Relaxed structures from a DFT study of these cases:
- an O vacancy near the interface of amorphous HfO2 on amorphous In3GaZn2O8
- an O vacancy with added N near the interface of amorphous HfO2 on amorphous In3GaZn2O8

They can include metastable forms and reference structures, such as a clean host or a free molecule. Learned potentials proposed many of the starting structures, and made any amorphous part.

A periodic cell (Ga10Hf40In30NO159Zn20, charge +1, net moment 2 μB), relaxed in r2SCAN:
260
Lattice="11 0 0 0 11 0 0 0 26.6804" pbc="T T T"
O 4.366 5.725 0.346
In 1.734 9.248 0.292
O 5.085 10.984 0.521
Ga 0.845 4.074 0.749
O 3.483 8.247 0.741
O 10.517 5.384 0.922
In 9.631 1.825 0.958
Zn 5.074 1.855 1.078
O 0.411 7.774 1.14
O 7.002 5.283 1.438
Zn 6.914 7.379 1.442
O 7.436 9.643 1.493
O 8.862 7.329 1.605
In 9.633 9.377 1.811
O 0.578 2.608 1.915
O 0.717 10.193 1.936
In 1.869 0.944 2.034
O 1.945 5.028 2.006
In 4.864 9.489 1.974
In 3.665 6.484 2.122
Zn 7.234 0.397 2.298
In 8.884 5.249 2.338
O 3.568 2.152 2.405
Ga 0.74 6.442 2.416
O 9.249 0.395 2.485
O 6.408 2.245 2.528
Zn 5.927 4.098 2.468
O 9.133 3.184 2.758
O 5.39 7.59 2.775
O 3.139 10.396 2.963
Zn 3.025 3.775 3.316
O 2.127 7.312 3.313
O 4.596 4.998 3.485
O 5.8 10.682 3.551
O 10.522 5.882 3.676
Zn 4.287 0.869 3.8
In 1.571 9.222 3.757
O 10.29 9.07 3.909
Zn 7.757 2.407 3.965
In 10.982 3.405 3.968
O 0.701 1.282 4.236
O 7.896 5.609 4.231
In 9.97 0.116 4.519
In 5.775 6.559 4.666
In 9.25 7.355 4.675
O 1.858 3.863 4.838
O 8.025 0.664 4.942
O 7.289 8.066 4.895
In 6.65 9.918 5.329
O 3.519 1.37 5.441
O 9.79 3.65 5.641
O 7.054 3.068 5.666
O 3.866 6.876 5.741
Ga 8.079 4.631 5.841
O 1.881 9.174 5.82
In 1.555 1.329 6.194
In 2.616 5.236 6.223
O 6.307 5.462 6.349
O 4.749 9.698 6.352
O 10.724 0.076 6.512
O 9.895 7.965 6.549
Ga 3.403 8.424 6.603
Ga 4.247 0.417 6.847
Zn 5.483 3.562 6.838
In 7.627 1.407 6.951
Zn 0.317 9.194 6.963
O 7.479 10.334 7.201
O 5.564 1.549 7.397
O 8.801 5.345 7.425
O 0.999 5.563 7.438
O 3.805 4.171 7.5
In 10.55 4.013 7.66
O 2.713 0.374 7.837
O 0.848 2.326 7.92
Ga 9.124 7.092 7.926
O 9.074 2.313 8.074
Zn 6.443 6.032 8.145
O 2.977 8.088 8.416
In 10.338 0.582 8.547
O 7.529 7.575 8.746
O 6.35 4.037 8.769
O 0.531 9.748 8.861
Zn 1.393 6.694 8.969
In 7.028 9.691 9.097
O 10.384 7.022 9.274
Zn 5.402 1.296 9.397
Zn 2.11 2.051 9.366
In 2.638 9.948 9.446
In 4.355 4.441 9.539
O 4.91 10.373 9.598
O 7.27 1.097 9.67
In 8.014 3.313 9.721
O 9.083 10.01 9.714
O 10.008 4.251 9.79
O 5.336 6.39 9.756
O 3.996 2.44 9.89
O 2.682 5.642 10.158
Ga 10.521 8.781 10.256
O 10.428 1.22 10.499
In 3.739 7.38 10.626
O 2.297 0.519 10.733
O 1.311 7.913 10.72
Ga 9.763 5.913 10.779
In 6.974 7.067 11.063
In 8.539 0.519 11.23
O 1.639 3.011 11.157
O 7.967 5.251 11.178
O 6.6 9.105 11.151
O 9.138 7.661 11.325
In 10.591 3.058 11.586
O 3.483 9.158 11.6
Ga 5.103 10.141 11.573
O 8.454 2.64 11.71
Zn 0.743 0.386 11.819
In 3.555 1.952 11.932
In 2.057 4.853 12.036
O 10.82 9.685 12.046
O 4.053 4.086 12.075
O 10.905 5.271 12.129
O 5.428 0.907 12.231
O 5.199 6.826 12.455
Zn 7.958 4.127 12.85
In 1.372 8.35 12.773
O 10.82 1.525 13.131
In 9.123 8.778 13.102
O 8.092 10.692 13.057
Ga 4.926 5.175 13.234
O 2.236 6.484 13.45
O 2.614 1.004 13.566
O 5.176 9.881 13.666
O 6.362 4.208 13.807
O 1.327 3.916 13.924
O 7.611 7.646 13.923
O 10.682 7.568 13.893
Zn 5.753 8.047 13.923
N 9.462 4.318 14.07
Hf 6.345 0.443 14.208
Hf 0.154 5.657 14.339
Zn 3.367 10.376 14.347
Zn 9.752 0.751 14.621
Hf 1.209 2.06 14.649
O 2.222 8.794 14.709
O 4.272 5.329 14.992
O 5.193 1.959 15.089
O 0.445 0.005 15.402
O 8.061 0.509 15.391
Hf 3.09 6.993 15.395
Zn 8.125 6.76 15.495
O 10.388 2.518 15.57
O 4.866 7.994 15.669
Hf 5.766 3.933 15.772
O 9.765 5.794 15.908
O 1.441 5.937 15.997
O 2.429 2.381 16.237
O 5.841 10.784 16.166
O 3.096 10.742 16.298
O 7.449 2.858 16.395
O 6.881 5.482 16.412
Hf 9.239 3.868 16.525
Hf 1.338 9.785 16.651
Hf 4.322 1.231 16.849
O 7.635 7.981 17.012
Hf 5.791 8.963 17.189
Hf 7.774 0.952 17.316
O 4.601 3.443 17.346
O 2.528 7.852 17.351
O 10.782 8.257 17.37
O 0.135 4.17 17.618
O 9.468 10.716 17.669
Hf 2.021 3.347 17.917
Hf 0.802 6.535 17.855
O 9.262 2.145 18.194
O 5.928 1.305 18.303
O 8.646 4.725 18.251
Hf 9.027 8.826 18.333
Hf 7.056 6.056 18.368
O 5.322 7.416 18.448
O 4.492 9.925 18.53
O 7.215 10.051 18.513
O 1.276 10.694 18.466
O 3.351 1.892 18.681
O 2.233 5.179 18.808
O 0.89 2.165 19.121
Hf 10.489 0.586 19.225
O 5.98 4.824 19.352
Hf 3.632 8.169 19.407
Hf 5.22 3.016 19.451
Hf 10.076 3.712 19.466
O 8.347 7.22 19.496
O 10.701 5.885 19.562
O 1.491 7.69 19.722
O 10.031 9.486 19.982
Hf 5.908 10.725 20.042
Hf 2.499 0.681 20.099
O 6.822 2.434 20.49
O 4.511 1.05 20.731
O 9.821 1.956 20.693
Hf 1.542 5.76 20.733
O 3.627 6.617 20.725
O 2.704 9.706 20.731
O 8.726 4.516 20.758
O 5.085 9.062 20.917
O 0.627 0.19 21.007
O 0.498 3.987 21.075
O 4.283 3.702 21.155
Hf 9.296 6.367 21.169
Hf 0.695 9.082 21.21
O 7.342 10.666 21.389
O 2.29 1.922 21.728
O 0.118 6.987 21.91
Hf 7.49 3.467 21.989
Hf 0.302 2.126 22.107
O 8.023 7.628 22.104
Hf 4.422 5.496 22.257
O 6.432 5.196 22.395
O 2.274 5.63 22.603
Hf 3.913 9.127 22.61
Hf 4.147 2.147 22.664
Hf 8.205 9.539 22.683
O 1.968 8.567 22.831
O 10.225 9.408 22.798
O 4.196 0.026 23.121
O 8.884 5.397 23.104
O 6.196 2.347 23.247
O 8.914 2.611 23.265
O 4.827 7.371 23.296
O 4.053 4.044 23.645
O 0.606 0.666 23.738
O 0.451 3.241 23.826
Hf 7.271 6.593 23.824
Hf 1.361 6.883 23.877
O 7.283 8.654 24.286
O 8.627 10.927 24.263
Hf 9.743 4.199 24.543
O 3.218 1.826 24.567
Hf 7.528 1.702 24.686
Hf 10.512 10.243 24.712
O 6.139 0.187 24.929
O 10.939 5.905 24.927
O 3.756 9.189 24.867
O 5.764 5.782 25.006
O 2.812 6.308 25.091
Hf 4.132 0.11 25.273
Hf 1.187 1.883 25.288
O 0.595 8.502 25.258
O 8.056 3.51 25.481
O 8.401 6.271 25.521
Hf 3.879 4.302 25.617
Hf 4.503 7.375 25.613
Hf 7.284 9.893 26.102
O 10.855 0.554 26.219
O 10.607 3.115 26.202
O 9.295 9.145 26.232
O 5.314 3.124 26.349
O 2.181 3.503 26.291
Zn 6.777 4.68 26.311
Hf 10.031 7.106 26.373
O 2.396 0.302 26.524
O 7.934 0.963 26.649
O 6.053 8.281 26.581

A periodic cell (Ga10Hf40In30NO159Zn20, charge +3), relaxed in r2SCAN:
260
Lattice="11 0 0 0 11 0 0 0 26.6804" pbc="T T T"
In 1.747 9.246 0.313
O 4.374 5.713 0.354
O 5.11 10.964 0.521
O 3.493 8.236 0.75
Ga 0.841 4.073 0.762
O 10.515 5.377 0.913
In 9.624 1.82 0.967
Zn 5.086 1.84 1.083
O 0.423 7.762 1.143
O 7.003 5.267 1.435
Zn 6.916 7.362 1.454
O 7.449 9.642 1.503
O 8.866 7.32 1.587
In 9.639 9.37 1.818
O 0.572 2.605 1.914
O 0.723 10.182 1.948
O 1.945 5.016 2.026
In 4.872 9.476 1.989
In 1.861 0.942 2.069
In 3.674 6.468 2.135
Zn 7.243 0.378 2.338
In 8.887 5.244 2.332
O 3.571 2.145 2.399
Ga 0.751 6.44 2.428
O 9.257 0.388 2.488
O 6.402 2.225 2.542
Zn 5.933 4.084 2.48
O 9.132 3.18 2.751
O 5.401 7.576 2.784
O 3.152 10.39 2.964
Zn 3.032 3.759 3.327
O 2.139 7.302 3.328
O 4.6 4.983 3.498
O 5.811 10.658 3.571
O 10.529 5.864 3.677
Zn 4.315 0.871 3.782
In 1.589 9.214 3.764
O 10.302 9.057 3.911
Zn 7.77 2.401 3.958
In 10.983 3.41 3.953
O 0.722 1.276 4.21
O 7.904 5.608 4.225
In 9.992 0.11 4.51
In 5.793 6.549 4.669
In 9.265 7.347 4.683
O 8.043 0.652 4.939
O 1.863 3.81 4.864
O 7.306 8.052 4.926
In 6.675 9.907 5.348
O 3.547 1.377 5.425
O 9.793 3.627 5.633
O 7.063 3.066 5.652
O 3.887 6.86 5.747
Ga 8.092 4.628 5.83
O 1.917 9.173 5.825
In 1.582 1.393 6.157
In 2.632 5.223 6.21
O 6.323 5.451 6.353
O 4.777 9.695 6.379
O 10.767 0.089 6.491
O 9.922 7.977 6.549
Ga 3.434 8.414 6.594
Ga 4.266 0.423 6.823
Zn 5.499 3.56 6.815
In 7.652 1.417 6.926
Zn 0.345 9.206 6.943
O 7.507 10.346 7.222
O 5.591 1.544 7.39
O 8.829 5.354 7.405
O 1.019 5.551 7.432
O 3.816 4.145 7.488
In 10.557 4.009 7.639
O 2.746 0.418 7.843
O 0.862 2.332 7.912
Ga 9.164 7.092 7.92
O 9.08 2.31 8.082
Zn 6.495 6.032 8.139
O 3.01 8.088 8.418
In 10.357 0.59 8.507
O 6.389 4.049 8.773
O 7.574 7.565 8.764
Zn 1.425 6.683 8.949
O 0.549 9.757 8.854
In 7.057 9.661 9.099
Zn 2.188 2.044 9.301
O 10.427 7.017 9.274
Zn 5.43 1.277 9.363
In 2.659 9.954 9.403
In 4.4 4.456 9.502
O 4.947 10.353 9.626
O 7.285 1.132 9.732
O 9.1 10.004 9.718
In 8.019 3.286 9.754
O 10.006 4.246 9.778
O 5.369 6.415 9.752
O 4.05 2.451 9.877
O 2.729 5.642 10.146
Ga 10.542 8.774 10.229
O 10.449 1.203 10.467
In 3.757 7.41 10.596
O 2.364 0.503 10.729
O 1.375 7.934 10.701
Ga 9.783 5.897 10.767
O 1.698 2.994 11.131
In 6.988 7.051 11.076
In 8.569 0.492 11.229
O 7.994 5.234 11.235
O 6.664 9.119 11.203
O 9.161 7.636 11.305
In 10.651 3.044 11.505
Ga 5.142 10.144 11.577
Zn 0.763 0.338 11.713
O 3.542 9.143 11.683
O 8.535 2.626 11.775
In 3.607 1.952 11.893
In 2.128 4.838 11.999
O 10.827 9.663 12.038
O 4.112 4.063 12.116
O 10.968 5.26 12.091
O 5.483 0.919 12.258
O 5.189 6.803 12.455
In 1.383 8.348 12.748
Zn 7.989 4.108 12.89
O 10.905 1.481 13.074
In 9.121 8.707 13.084
O 8.231 10.696 13.129
Ga 4.972 5.166 13.267
O 2.204 6.475 13.465
O 2.703 1.028 13.579
O 5.221 9.927 13.717
O 1.393 3.895 13.901
O 6.435 4.276 13.938
O 10.671 7.534 13.898
O 7.561 7.608 13.858
Zn 5.705 8.072 13.869
Hf 6.333 0.533 14.222
N 9.58 4.207 14.214
Hf 0.238 5.635 14.24
Zn 9.673 0.649 14.348
Zn 3.395 10.332 14.334
Hf 1.284 2.007 14.547
O 2.154 8.828 14.704
O 9.989 3.063 14.953
O 4.198 5.332 14.996
O 5.141 1.966 15.136
O 9.389 5.298 15.304
O 8.066 0.789 15.361
Zn 7.797 6.663 15.444
Hf 3.04 7.019 15.402
O 0.344 0.229 15.461
O 4.821 8.012 15.642
Hf 5.63 3.954 15.855
O 1.306 6.017 16.008
O 2.349 2.316 16.236
O 5.921 10.814 16.203
O 3.065 10.716 16.275
O 6.649 5.546 16.511
O 7.258 2.888 16.627
Hf 1.252 9.88 16.637
Hf 9.104 3.684 16.773
Hf 4.268 1.19 16.901
O 7.62 7.977 16.979
Hf 5.754 8.956 17.182
Hf 7.666 0.874 17.318
O 10.756 8.284 17.339
O 4.428 3.446 17.392
O 2.533 7.885 17.354
O 0.085 3.971 17.541
O 9.408 10.736 17.681
Hf 2.028 3.317 17.913
Hf 0.889 6.664 17.92
O 8.738 5.009 18.103
O 9.226 2.152 18.18
Hf 8.994 8.827 18.338
O 5.864 1.277 18.352
Hf 6.994 6.121 18.435
O 1.218 10.726 18.446
O 5.317 7.454 18.483
O 4.472 9.948 18.502
O 7.175 10.025 18.52
O 3.305 1.829 18.689
O 2.179 5.162 18.794
O 0.882 2.178 19.188
Hf 10.45 0.585 19.264
O 5.988 4.79 19.34
Hf 5.191 3.002 19.498
Hf 10.189 3.75 19.527
O 10.737 5.896 19.547
O 8.324 7.278 19.538
Hf 3.638 8.225 19.47
O 1.514 7.722 19.732
O 10.038 9.501 19.96
Hf 5.882 10.744 20.067
Hf 2.459 0.721 20.171
O 6.806 2.428 20.503
O 8.677 4.538 20.623
O 9.8 2.006 20.693
O 3.626 6.606 20.712
O 4.482 1.067 20.761
Hf 1.566 5.78 20.759
O 2.668 9.745 20.753
O 5.042 9.077 20.919
O 0.574 0.203 21.037
O 0.481 4.02 21.119
O 4.242 3.712 21.159
Hf 9.295 6.363 21.174
Hf 0.668 9.099 21.255
O 7.333 10.643 21.384
O 2.255 1.938 21.789
O 0.123 6.998 21.89
Hf 7.538 3.471 21.983
O 8.047 7.614 22.13
Hf 0.252 2.118 22.18
Hf 4.43 5.507 22.279
O 6.438 5.186 22.382
O 2.282 5.643 22.618
Hf 4.146 2.164 22.699
Hf 3.896 9.139 22.66
Hf 8.189 9.533 22.709
O 1.96 8.577 22.847
O 10.215 9.404 22.807
O 8.888 5.33 23.036
O 4.183 0.042 23.14
O 6.218 2.361 23.225
O 8.964 2.59 23.253
O 4.815 7.373 23.288
O 4.066 4.056 23.658
O 0.587 0.671 23.756
Hf 7.283 6.571 23.83
O 0.472 3.254 23.852
Hf 1.376 6.886 23.911
O 7.264 8.636 24.296
O 8.626 10.917 24.265
O 3.227 1.844 24.594
Hf 9.747 4.208 24.565
Hf 7.534 1.693 24.679
Hf 10.504 10.235 24.743
O 6.139 0.191 24.922
O 10.949 5.904 24.922
O 3.769 9.188 24.875
O 5.774 5.788 25.008
O 2.819 6.308 25.11
Hf 4.135 0.117 25.295
Hf 1.189 1.878 25.317
O 0.601 8.499 25.272
O 8.039 3.513 25.445
O 8.445 6.225 25.474
Hf 3.871 4.292 25.635
Hf 4.516 7.371 25.635
Hf 7.274 9.898 26.12
O 10.858 0.538 26.238
O 10.594 3.103 26.204
O 9.287 9.135 26.23
O 2.171 3.504 26.304
Zn 6.76 4.651 26.318
O 5.31 3.114 26.354
Hf 10.041 7.106 26.382
O 2.401 0.299 26.531
O 7.937 0.966 26.637
O 6.061 8.274 26.6

A periodic cell (Ga10Hf40In30NO159Zn20, charge +4, net moment 1 μB), relaxed in r2SCAN:
260
Lattice="11 0 0 0 11 0 0 0 26.6804" pbc="T T T"
In 1.764 9.246 0.313
O 4.397 5.711 0.369
O 5.132 10.96 0.515
Ga 0.863 4.077 0.753
O 3.512 8.237 0.759
O 10.54 5.384 0.922
In 9.65 1.822 0.966
Zn 5.124 1.843 1.062
O 0.447 7.768 1.15
O 7.02 5.274 1.455
Zn 6.945 7.371 1.456
O 7.467 9.641 1.507
O 8.893 7.334 1.605
In 9.663 9.386 1.828
O 0.602 2.602 1.908
In 1.894 0.94 2.047
O 1.971 5.019 2.019
In 4.896 9.481 1.991
O 0.747 10.188 1.95
In 3.699 6.472 2.146
Zn 7.265 0.383 2.32
In 8.914 5.257 2.335
O 3.6 2.146 2.371
Ga 0.777 6.442 2.427
O 9.278 0.401 2.507
O 6.413 2.227 2.548
Zn 5.953 4.09 2.502
O 9.158 3.188 2.738
O 5.427 7.584 2.793
O 3.179 10.395 2.966
Zn 3.049 3.753 3.292
O 2.164 7.295 3.349
O 4.614 4.986 3.522
O 5.843 10.663 3.573
O 10.564 5.869 3.684
Zn 4.354 0.889 3.756
In 1.619 9.218 3.765
Zn 7.818 2.373 3.931
In 10.999 3.405 3.934
O 10.338 9.074 3.924
O 0.743 1.277 4.23
O 7.952 5.637 4.225
In 10.031 0.111 4.545
In 5.833 6.579 4.666
In 9.314 7.363 4.688
O 1.877 3.779 4.837
O 8.087 0.657 4.965
O 7.354 8.071 4.954
In 6.706 9.926 5.346
O 3.604 1.387 5.407
O 7.118 3.068 5.61
O 9.824 3.64 5.628
Ga 8.139 4.637 5.811
O 3.928 6.879 5.783
O 1.938 9.179 5.833
In 2.639 5.248 6.114
In 1.64 1.453 6.152
O 6.37 5.453 6.318
O 4.816 9.69 6.424
O 10.816 0.116 6.549
Zn 5.503 3.542 6.602
O 9.993 7.991 6.561
Ga 3.448 8.434 6.606
Ga 4.308 0.436 6.812
In 7.681 1.447 6.94
Zn 0.395 9.247 6.984
O 7.507 10.38 7.232
O 3.823 4.043 7.28
O 0.996 5.584 7.31
O 5.619 1.571 7.386
O 8.867 5.35 7.428
In 10.596 4.019 7.624
O 2.767 0.439 7.803
O 0.9 2.364 7.94
Ga 9.248 7.083 7.914
O 9.14 2.332 8.073
Zn 6.601 6.033 8.1
O 2.958 8.136 8.446
In 10.428 0.656 8.551
O 6.47 4.06 8.666
O 7.65 7.569 8.728
Zn 1.453 6.65 8.844
In 6.987 9.595 9.033
O 0.559 9.729 8.962
In 4.487 4.424 9.243
O 10.502 7.07 9.326
Zn 5.43 1.367 9.363
Zn 2.167 2.188 9.371
In 2.728 10.068 9.398
O 4.976 10.447 9.59
In 8.106 3.364 9.705
O 5.421 6.425 9.696
O 8.995 10.081 9.695
O 7.276 1.377 9.788
O 10.084 4.262 9.848
O 2.818 5.473 9.783
O 4.044 2.525 9.934
Ga 10.322 8.829 10.16
O 10.389 1.209 10.548
In 3.74 7.336 10.47
O 2.308 0.629 10.697
Ga 9.782 5.88 10.815
O 1.606 7.182 11.049
O 7.945 5.222 11.135
In 6.926 7.049 11.105
O 6.607 9.112 11.126
In 8.463 0.552 11.224
O 1.617 3.112 11.203
O 9.094 7.613 11.287
O 3.434 9.178 11.444
Ga 5.093 10.156 11.546
Zn 0.744 0.266 11.699
In 10.648 2.969 11.737
In 1.998 5.098 11.716
O 10.923 9.496 11.864
In 3.528 2.023 11.954
O 8.581 2.649 11.956
O 5.452 0.944 12.267
O 3.83 4.109 12.274
O 10.791 5.201 12.305
O 5.061 6.8 12.427
Zn 7.647 4.074 12.676
In 1.459 8.312 12.756
In 9.078 8.732 13.046
O 8.216 10.684 13.096
O 10.997 1.242 13.221
Ga 4.787 5.197 13.306
O 2.788 0.8 13.537
O 5.236 9.834 13.544
O 2.093 6.317 13.611
O 7.53 7.564 13.769
O 6.354 4.393 13.896
Zn 5.683 7.995 13.882
O 10.633 7.707 13.967
O 1.197 3.404 14.102
Hf 6.259 0.488 14.218
Hf 0.086 5.836 14.317
Zn 9.614 0.54 14.416
Zn 3.54 10.148 14.415
N 10.949 3.594 14.496
O 2.235 8.731 14.673
Hf 1.414 1.301 14.846
O 5.184 2.006 15.132
O 4.185 5.3 15.087
O 9.342 5.496 15.341
O 7.97 0.608 15.414
O 10.532 2.626 15.381
Zn 7.847 6.742 15.447
Hf 3.009 6.939 15.447
O 0.2 10.777 15.488
O 4.786 7.995 15.632
Hf 5.692 3.973 15.854
O 1.234 6.018 16.031
O 5.572 10.713 16.026
O 2.782 10.921 16.133
O 2.394 2.416 16.234
O 7.446 2.951 16.417
O 6.674 5.57 16.522
Hf 9.197 3.935 16.628
Hf 1.241 9.643 16.797
Hf 4.241 1.233 16.866
O 7.601 8.015 16.972
Hf 5.736 8.972 17.165
O 2.454 7.898 17.338
Hf 7.777 1.036 17.356
O 4.508 3.444 17.388
O 10.706 8.219 17.418
O 0.114 4.223 17.61
O 9.41 10.768 17.738
Hf 2.022 3.358 17.926
Hf 0.797 6.533 17.981
O 9.28 2.232 18.137
O 5.901 1.323 18.236
O 8.684 4.92 18.194
Hf 6.971 6.127 18.444
Hf 8.95 8.853 18.371
O 7.138 10.078 18.45
O 5.279 7.46 18.456
O 4.407 9.974 18.452
O 1.235 10.664 18.488
O 3.31 1.862 18.683
O 2.227 5.193 18.819
O 0.863 2.178 19.1
Hf 10.466 0.602 19.28
O 5.974 4.804 19.37
Hf 5.192 3.004 19.489
Hf 10.109 3.756 19.514
O 8.301 7.279 19.536
Hf 3.626 8.213 19.484
O 10.693 5.897 19.616
O 1.499 7.697 19.744
O 10.025 9.497 19.986
Hf 5.889 10.743 20.039
Hf 2.481 0.7 20.153
O 6.824 2.401 20.455
O 4.499 1.066 20.726
O 9.799 1.995 20.686
O 8.682 4.542 20.701
O 3.63 6.624 20.747
Hf 1.559 5.771 20.806
O 2.676 9.732 20.759
O 5.047 9.084 20.88
O 0.596 0.209 21.031
O 0.502 3.992 21.083
O 4.271 3.708 21.169
Hf 9.281 6.38 21.221
Hf 0.669 9.094 21.26
O 7.336 10.636 21.347
O 2.271 1.933 21.758
O 0.128 6.993 21.926
Hf 7.504 3.446 21.976
O 8.017 7.642 22.129
Hf 0.269 2.126 22.167
Hf 4.448 5.504 22.299
O 6.453 5.181 22.4
O 2.29 5.636 22.644
Hf 4.148 2.158 22.697
Hf 3.909 9.128 22.656
Hf 8.194 9.557 22.707
O 1.972 8.574 22.85
O 10.217 9.408 22.81
O 4.202 0.031 23.122
O 8.907 5.398 23.083
O 6.212 2.34 23.216
O 8.946 2.619 23.244
O 4.853 7.379 23.287
O 0.596 0.677 23.75
O 4.074 4.046 23.663
O 0.475 3.258 23.839
Hf 7.284 6.595 23.849
Hf 1.382 6.895 23.934
O 7.285 8.661 24.303
O 8.639 10.946 24.259
O 3.23 1.827 24.577
Hf 9.758 4.214 24.562
Hf 7.534 1.708 24.695
Hf 10.512 10.245 24.745
O 6.151 0.197 24.923
O 10.955 5.909 24.942
O 3.78 9.184 24.871
O 5.774 5.785 25.013
O 2.836 6.313 25.121
Hf 4.148 0.112 25.287
Hf 1.203 1.883 25.309
O 0.612 8.508 25.274
O 8.059 3.524 25.457
O 8.43 6.259 25.514
Hf 3.9 4.297 25.642
Hf 4.527 7.375 25.651
Hf 7.287 9.905 26.125
O 10.876 0.548 26.238
O 10.615 3.112 26.201
O 9.303 9.152 26.237
O 5.346 3.104 26.325
O 2.196 3.503 26.297
Zn 6.788 4.674 26.33
Hf 10.049 7.116 26.394
O 2.42 0.297 26.529
O 7.948 0.972 26.649
O 6.081 8.273 26.602
